Relaxed structures from a DFT study of these cases:
- Zr on Ni's site in NiSi (Pnma)
- Zr on Si's site in NiSi (Pnma)

They can include metastable forms and reference structures, such as a clean host or a free molecule. Learned potentials proposed many of the starting structures, and made any amorphous part.

A periodic cell (Ni95Si96Zr), relaxed in r2SCAN:
192
Lattice="-10.2237 10.0283 0 10.2237 10.0283 0 0 -10.0283 -11.1466" pbc="T T T"
Si 0.908 -5.832 -10.673
Si -4.202 -2.507 -10.68
Si 0.918 -2.507 -10.704
Si -9.297 0.836 -10.675
Si -4.209 0.842 -10.684
Si 0.908 0.818 -10.673
Si 6.044 0.833 -10.663
Si -4.179 4.181 -10.663
Si 0.926 4.178 -10.675
Si 6.015 4.172 -10.684
Si 0.915 7.521 -10.675
Si 6.027 -2.507 -10.594
Ni -2.605 -4.18 -10.09
Ni 2.49 -4.181 -10.054
Ni -7.701 -0.836 -10.092
Ni -2.605 -0.834 -10.09
Ni 2.49 -0.833 -10.054
Ni 7.638 -0.831 -10.075
Ni -7.705 2.521 -10.098
Ni -2.584 2.481 -10.086
Ni 2.518 2.493 -10.098
Ni 7.64 2.533 -10.086
Ni -2.586 5.845 -10.075
Ni 2.522 5.85 -10.092
Ni -0.036 -7.516 -9.411
Ni -0.042 -4.158 -9.408
Ni -0.042 -0.856 -9.408
Ni -5.154 -0.831 -9.415
Ni -5.15 2.513 -9.419
Ni -0.036 2.502 -9.411
Ni 5.073 2.502 -9.419
Ni -0.035 5.846 -9.408
Ni 5.07 5.845 -9.415
Ni -0.035 9.196 -9.408
Ni 5.069 -0.808 -9.338
Ni -5.155 5.822 -9.338
Si -1.632 -5.836 -8.825
Si -1.655 -2.507 -8.811
Si 3.471 -2.507 -8.804
Si -6.765 0.848 -8.84
Si -1.632 0.822 -8.825
Si 3.465 0.844 -8.803
Si 8.584 0.844 -8.827
Si -6.759 4.17 -8.803
Si -1.64 4.17 -8.827
Si 3.459 4.166 -8.84
Si -1.639 7.521 -8.822
Si 3.473 7.521 -8.822
Si 1.63 -4.172 -7.874
Si -3.478 -0.835 -7.89
Si 1.63 -0.842 -7.874
Si -8.582 2.52 -7.902
Si -3.463 2.512 -7.911
Si 1.642 2.494 -7.902
Si 6.76 2.502 -7.911
Si -3.458 5.846 -7.874
Si 6.746 5.85 -7.89
Si 1.645 5.851 -7.894
Si -3.458 9.196 -7.874
Si 1.645 9.191 -7.894
Ni -5.071 0.865 -7.357
Ni 5.153 4.149 -7.357
Ni 0.041 -5.85 -7.304
Ni 0.032 -2.507 -7.297
Ni 0.041 0.835 -7.304
Ni 5.151 0.839 -7.293
Ni -5.072 4.175 -7.293
Ni 0.039 4.174 -7.32
Ni -5.074 7.521 -7.288
Ni 0.042 7.521 -7.309
Ni 5.141 7.521 -7.288
Ni 0.039 10.868 -7.32
Ni -2.537 -2.507 -6.606
Ni 2.596 -2.507 -6.611
Ni -2.498 0.844 -6.643
Ni 2.59 0.829 -6.615
Ni -7.634 4.185 -6.615
Ni -2.516 4.169 -6.626
Ni 2.583 4.16 -6.649
Ni 7.725 4.171 -6.643
Ni -2.517 7.521 -6.621
Ni 2.601 7.521 -6.62
Ni -2.516 10.873 -6.626
Ni 2.583 10.882 -6.649
Si 4.196 5.803 -6.075
Si 4.196 9.24 -6.075
Si -0.906 -4.179 -6.039
Si -0.906 -0.835 -6.039
Si 4.2 -0.834 -6.028
Si -6.04 2.51 -6.049
Si -0.912 2.509 -6.045
Si 4.183 2.504 -6.049
Si -6.023 5.848 -6.028
Si -0.923 5.845 -6.05
Si -0.923 9.197 -6.05
Si -0.912 12.533 -6.045
Si -4.189 0.891 -5.186
Si 6.035 4.124 -5.186
Si 0.919 -2.507 -5.099
Si 0.912 0.833 -5.104
Si -4.204 4.17 -5.106
Si 0.887 4.16 -5.139
Si -4.2 7.521 -5.101
Si 0.906 7.521 -5.122
Si 5.986 7.521 -5.079
Si -4.204 10.872 -5.106
Si 0.887 10.883 -5.139
Si 0.912 14.209 -5.104
Ni 2.465 5.773 -4.591
Ni 2.465 9.269 -4.591
Ni -2.584 -0.82 -4.541
Ni 2.522 -0.832 -4.511
Ni -2.588 2.526 -4.525
Ni 2.513 2.506 -4.512
Ni -7.702 5.846 -4.511
Ni -2.603 5.847 -4.522
Ni 7.64 5.835 -4.541
Ni -2.603 9.196 -4.522
Ni -2.588 12.517 -4.525
Ni 2.513 12.537 -4.512
Ni 5.076 5.718 -3.945
Ni -0.063 5.849 -3.857
Ni -0.063 9.193 -3.857
Ni 5.076 9.325 -3.945
Ni -0.033 -0.838 -3.835
Ni -5.156 2.487 -3.844
Ni -0.029 2.522 -3.839
Ni 5.068 2.527 -3.844
Ni -5.151 5.848 -3.833
Ni -5.151 9.194 -3.833
Ni -0.029 12.521 -3.839
Ni -0.033 15.88 -3.835
Si 3.258 7.521 -3.464
Si -1.582 0.885 -3.273
Si -1.65 7.521 -3.253
Si 8.566 7.521 -3.258
Si -1.582 14.157 -3.273
Si 3.475 0.842 -3.249
Si -6.749 4.172 -3.249
Si -1.645 4.186 -3.247
Si 3.457 4.184 -3.231
Si -6.754 7.521 -3.244
Si -1.645 10.856 -3.247
Si 3.457 10.859 -3.231
Si 6.944 5.599 -2.373
Si 1.629 5.823 -2.353
Si 1.629 9.219 -2.353
Si 6.944 9.443 -2.373
Si -3.501 2.506 -2.326
Si 1.646 2.521 -2.315
Si -3.472 5.844 -2.317
Si -8.58 9.195 -2.311
Si -3.472 9.198 -2.317
Si -3.501 12.536 -2.326
Si 1.646 12.521 -2.315
Si 1.644 15.876 -2.311
Zr 5.307 7.521 -2.013
Ni 0.071 0.849 -1.723
Ni -5.078 4.176 -1.729
Ni 0.034 4.199 -1.735
Ni 5.156 4.284 -1.711
Ni -5.072 7.521 -1.731
Ni 0.041 7.521 -1.744
Ni 0.034 10.844 -1.735
Ni 5.156 10.758 -1.711
Ni -5.078 10.866 -1.729
Ni 0.071 14.193 -1.723
Ni 0.033 17.55 -1.727
Ni -2.524 4.163 -1.052
Ni -2.521 7.521 -1.055
Ni 2.562 7.521 -1.13
Ni 7.757 7.521 -1.072
Ni -7.615 10.881 -1.051
Ni -2.524 10.88 -1.052
Ni 2.608 14.189 -1.051
Ni 2.586 4.186 -1.038
Ni -7.632 7.521 -1.048
Ni 2.586 10.857 -1.038
Ni 7.766 10.985 -1.002
Ni -2.458 14.086 -1.002
Si -6.028 5.851 -0.466
Si -0.927 5.856 -0.461
Si -6.028 9.192 -0.466
Si -0.927 9.187 -0.461
Si 9.313 9.208 -0.456
Si 4.211 12.49 -0.478
Si -6.013 12.58 -0.478
Si -0.91 15.863 -0.456
Si -0.87 2.54 -0.445
Si 4.173 5.865 -0.353
Si 4.173 9.177 -0.353
Si -0.87 12.502 -0.445

A periodic cell (Ni96Si95Zr), relaxed in r2SCAN:
192
Lattice="-10.2237 10.0283 0 10.2237 10.0283 0 0 -10.0283 -11.1466" pbc="T T T"
Si 0.9 -5.854 -10.671
Si -4.202 -2.507 -10.674
Si 0.914 -2.507 -10.686
Si 6.028 -2.507 -10.734
Si -9.309 0.821 -10.671
Si -4.188 0.838 -10.667
Si 0.9 0.84 -10.671
Si 6.02 0.842 -10.686
Si -4.204 4.173 -10.686
Si 0.915 4.194 -10.671
Si 6.035 4.177 -10.667
Si 0.906 7.521 -10.711
Ni -2.597 -4.169 -10.078
Ni 2.523 -4.175 -10.109
Ni -7.704 -0.851 -10.093
Ni -2.597 -0.845 -10.078
Ni 2.523 -0.839 -10.109
Ni 7.623 -0.844 -10.104
Ni -7.721 2.505 -10.09
Ni -2.592 2.515 -10.097
Ni 2.502 2.51 -10.09
Ni 7.632 2.499 -10.097
Ni -2.6 5.859 -10.104
Ni 2.519 5.865 -10.093
Ni -0.044 -7.534 -9.414
Ni -0.037 -4.179 -9.415
Ni -5.146 -0.833 -9.401
Ni -0.037 -0.835 -9.415
Ni 5.077 -0.847 -9.437
Ni -5.152 2.514 -9.408
Ni -0.044 2.52 -9.414
Ni 5.071 2.5 -9.408
Ni 5.078 5.847 -9.401
Ni -5.147 5.861 -9.437
Ni -0.038 5.868 -9.417
Ni -0.038 9.174 -9.417
Si -1.641 -5.85 -8.836
Si -1.627 -2.507 -8.823
Si 3.477 -2.507 -8.837
Si -6.761 0.837 -8.835
Si -1.641 0.836 -8.836
Si 3.474 0.83 -8.837
Si 8.586 0.821 -8.83
Si -6.75 4.185 -8.837
Si -1.638 4.194 -8.83
Si 3.462 4.178 -8.835
Si -1.648 7.521 -8.822
Si 3.476 7.521 -8.812
Si 1.653 -4.178 -7.913
Si -3.486 -0.849 -7.851
Si 1.653 -0.836 -7.913
Si -8.583 2.506 -7.905
Si -3.455 2.525 -7.912
Si 1.641 2.509 -7.905
Si 6.768 2.489 -7.912
Si -3.474 5.853 -7.905
Si 1.649 5.864 -7.895
Si 6.738 5.863 -7.851
Si -3.474 9.189 -7.905
Si 1.649 9.178 -7.895
Ni 0.049 -5.865 -7.325
Ni 0.071 -2.507 -7.321
Ni 5.152 0.833 -7.312
Ni -5.071 0.897 -7.343
Ni 0.049 0.851 -7.325
Ni 5.153 4.118 -7.343
Ni -5.072 4.181 -7.312
Ni 0.042 4.198 -7.31
Ni -5.071 7.521 -7.311
Ni 0.036 7.521 -7.305
Ni 5.146 7.521 -7.285
Ni 0.042 10.844 -7.31
Ni -2.49 0.856 -6.654
Ni 7.734 4.158 -6.654
Ni -2.449 -2.507 -6.625
Ni 2.605 -2.507 -6.636
Ni 2.596 0.827 -6.64
Ni -7.628 4.187 -6.64
Ni -2.517 4.185 -6.629
Ni 2.586 4.168 -6.634
Ni -2.523 7.521 -6.628
Ni 2.621 7.521 -6.61
Ni -2.517 10.857 -6.629
Ni 2.586 10.874 -6.634
Si -0.862 -4.186 -6.068
Si -0.862 -0.828 -6.068
Si 4.172 5.771 -6.073
Si 4.172 9.271 -6.073
Si 4.204 -0.833 -6.039
Si -6.039 2.525 -6.039
Si -0.899 2.524 -6.043
Si 4.185 2.489 -6.039
Si -6.02 5.847 -6.039
Si -0.915 5.859 -6.031
Si -0.915 9.184 -6.031
Si -0.899 12.519 -6.043
Si -4.181 0.842 -5.174
Si 6.043 4.173 -5.174
Si 0.94 -2.507 -5.108
Si 0.911 0.84 -5.124
Si -4.198 4.161 -5.103
Si 0.912 4.181 -5.112
Si -4.2 7.521 -5.11
Si 0.925 7.521 -5.104
Si -4.198 10.881 -5.103
Si 0.912 10.862 -5.112
Si 0.911 14.202 -5.124
Zr 5.955 7.521 -4.784
Ni -2.486 -0.686 -4.553
Ni 7.738 5.7 -4.553
Ni 2.527 -0.826 -4.521
Ni -2.586 2.499 -4.525
Ni 2.499 2.464 -4.528
Ni -7.697 5.84 -4.521
Ni -2.6 5.845 -4.517
Ni 2.496 5.826 -4.509
Ni -2.6 9.198 -4.517
Ni 2.496 9.217 -4.509
Ni -2.586 12.544 -4.525
Ni 2.499 12.578 -4.528
Ni -0.002 -0.827 -3.854
Ni -0.002 15.869 -3.854
Ni -5.151 2.461 -3.847
Ni -0.034 2.518 -3.839
Ni 5.073 2.553 -3.847
Ni 4.943 5.543 -3.774
Ni -5.147 5.845 -3.84
Ni -0.05 5.849 -3.836
Ni -5.147 9.197 -3.84
Ni -0.05 9.193 -3.836
Ni 4.943 9.499 -3.774
Ni -0.034 12.524 -3.839
Si 8.568 7.521 -3.368
Si -6.74 7.521 -3.254
Si -1.649 7.521 -3.253
Si 3.487 0.838 -3.242
Si -1.601 0.877 -3.215
Si 3.357 4.084 -3.191
Si -6.737 4.176 -3.242
Si -1.642 4.175 -3.249
Si 3.429 7.521 -3.247
Si -1.642 10.868 -3.249
Si 3.357 10.958 -3.191
Si -1.601 14.166 -3.215
Si 6.731 5.811 -2.385
Si 6.731 9.232 -2.385
Si -3.461 2.504 -2.321
Si 1.623 2.481 -2.299
Si -3.474 5.845 -2.32
Si 1.631 5.851 -2.313
Si -8.575 9.179 -2.326
Si -3.474 9.197 -2.32
Si 1.631 9.191 -2.313
Si -3.461 12.539 -2.321
Si 1.623 12.561 -2.299
Si 1.649 15.892 -2.326
Ni 5.169 7.521 -1.817
Ni 0.006 17.55 -1.769
Ni 0.055 0.824 -1.717
Ni 5.129 4.114 -1.696
Ni -5.068 4.163 -1.725
Ni 0.032 4.18 -1.724
Ni -5.063 7.521 -1.73
Ni 0.026 7.521 -1.731
Ni -5.068 10.88 -1.725
Ni 0.032 10.863 -1.724
Ni 5.129 10.929 -1.696
Ni 0.055 14.218 -1.717
Ni -2.519 4.183 -1.05
Ni -7.622 7.521 -1.057
Ni -2.524 7.521 -1.051
Ni 2.601 7.521 -1.056
Ni 7.692 7.521 -1.117
Ni 7.709 10.848 -1.054
Ni -2.519 10.859 -1.05
Ni -2.515 14.223 -1.054
Ni 2.577 4.168 -1.029
Ni -7.629 10.841 -1.043
Ni 2.577 10.875 -1.029
Ni 2.595 14.23 -1.043
Si -0.917 2.5 -0.465
Si -6.015 5.849 -0.457
Si 4.204 5.845 -0.493
Si -0.921 5.854 -0.456
Si -6.015 9.193 -0.457
Si -0.921 9.188 -0.456
Si 4.204 9.197 -0.493
Si 9.301 9.174 -0.472
Si -0.917 12.542 -0.465
Si -0.922 15.897 -0.472
Si -6.038 12.512 -0.431
Si 4.185 12.558 -0.431
